Relaxed structures: R-3m Ba3V2O8(0001) on P63/mmc MoSe2(0001)

1 cell of Ba3V2O8(0001) on 3 of MoSe2(0001), with [11-20] along [1-100]; the film is strained by −0.3% and −0.3% in the plane and +0.5% along its normal. The learned potential PET-MAD placed the film on the substrate, for up to three pairs of terminations. DFT then relaxed up to 6 Å on each side of the interface, with the rest of the substrate held and the rest of the film rigid, and the same atoms of each slab alone.

The interface (9 Ba, 12 Mo, 24 O, 24 Se and 6 V atoms), relaxed in r2SCAN+rVV10:
75
Lattice="0 5.733 0 -4.9649 -2.8665 0 0 0 60.48" pbc="T T F"
Se -4.96 0.955 7.489
Se -1.65 0.955 7.489
Se -3.305 3.822 7.489
Mo -4.962 -0.956 9.143
Mo -3.307 1.91 9.143
Mo -1.652 4.777 9.143
Se -4.963 0.954 10.792
Se -1.653 0.954 10.792
Se -3.308 3.821 10.792
Se -1.655 -0.956 14.077
Se -3.31 1.911 14.077
Se 0 1.911 14.077
Mo -3.31 -1.911 15.736
Mo -1.655 0.955 15.736
Mo 0 3.822 15.736
Se -1.655 -0.956 17.395
Se -3.31 1.911 17.395
Se 0 1.911 17.395
Se -3.31 -1.911 20.64
Se -1.655 0.955 20.64
Se 0 3.822 20.64
Mo -1.655 -0.956 22.299
Mo -3.31 1.911 22.299
Mo 0 1.911 22.299
Se -3.31 -1.911 23.958
Se -1.655 0.955 23.958
Se 0 3.822 23.958
Se -4.951 -0.949 27.201
Se -3.295 1.917 27.201
Se -1.641 4.784 27.201
Mo -4.951 0.962 28.857
Mo -1.641 0.962 28.857
Mo -3.295 3.829 28.858
Se -4.942 -0.945 30.513
Se -3.303 1.922 30.514
Se -1.641 4.776 30.514
Ba -1.626 0.986 33.55
O -4.039 -0.336 33.969
O -4.239 2.425 33.967
O -1.565 3.738 33.969
V -4.935 0.988 34.567
O -1.626 0.99 36.02
Ba -3.28 -1.88 36.096
O -4.934 0.99 36.277
V -1.625 0.989 37.728
O -2.36 -0.446 38.299
O -0.013 1.066 38.296
O -2.499 2.344 38.299
Ba -4.936 0.99 38.876
Ba -3.28 -1.879 40.521
O -0.749 -0.366 41.097
O -3.234 0.908 41.096
O -0.889 2.423 41.099
V -1.624 0.988 41.685
O -3.283 -1.877 43.134
Ba -4.934 0.991 43.261
O -1.626 0.986 43.39
V -3.28 -1.878 44.838
O -4.154 -0.523 45.427
O -4.015 2.42 45.427
O -1.668 3.933 45.424
Ba -1.626 0.99 46.004
Ba -4.935 0.988 47.649
O -4.889 -1.958 48.225
O -2.544 -0.443 48.227
O -2.404 2.501 48.225
V -3.28 -1.879 48.797
O -4.948 0.97 50.211
Ba -1.62 0.997 50.429
O -3.284 -1.888 50.507
V -4.935 0.986 51.923
O -3.339 1.073 52.511
O -0.687 2.431 52.529
O -0.841 5.19 52.515
Ba -3.278 -1.876 52.982

The strained slab of R-3m Ba3V2O8(0001) alone (9 Ba, 24 O and 6 V atoms), relaxed in r2SCAN+rVV10:
39
Lattice="0 5.733 0 -4.9649 -2.8665 0 0 0 33.6" pbc="T T F"
Ba -1.62 0.996 7.084
O -4.025 -0.32 7.524
O -4.245 2.438 7.529
O -1.558 3.736 7.529
V -4.93 0.995 8.127
Ba -3.277 -1.868 9.646
O -1.622 0.995 9.556
O -4.928 0.99 9.837
V -1.621 0.997 11.266
O -2.356 -0.438 11.84
O -0.01 1.074 11.837
O -2.496 2.352 11.84
Ba -4.932 0.998 12.417
Ba -3.277 -1.871 14.062
O -0.745 -0.358 14.638
O -3.231 0.916 14.637
O -0.885 2.431 14.64
V -1.621 0.996 15.226
O -3.28 -1.869 16.675
Ba -4.93 0.999 16.802
O -1.622 0.994 16.931
V -3.276 -1.87 18.379
O -4.151 -0.515 18.968
O -4.011 2.428 18.968
O -1.665 3.941 18.965
Ba -1.622 0.998 19.545
Ba -4.931 0.996 21.19
O -4.886 -1.95 21.765
O -2.54 -0.435 21.768
O -2.4 2.508 21.766
V -3.276 -1.871 22.338
O -4.944 0.978 23.752
O -3.28 -1.88 24.048
Ba -1.616 1.005 23.97
V -4.931 0.994 25.464
O -3.335 1.081 26.052
O -0.683 2.439 26.07
O -0.838 5.198 26.056
Ba -3.275 -1.868 26.523
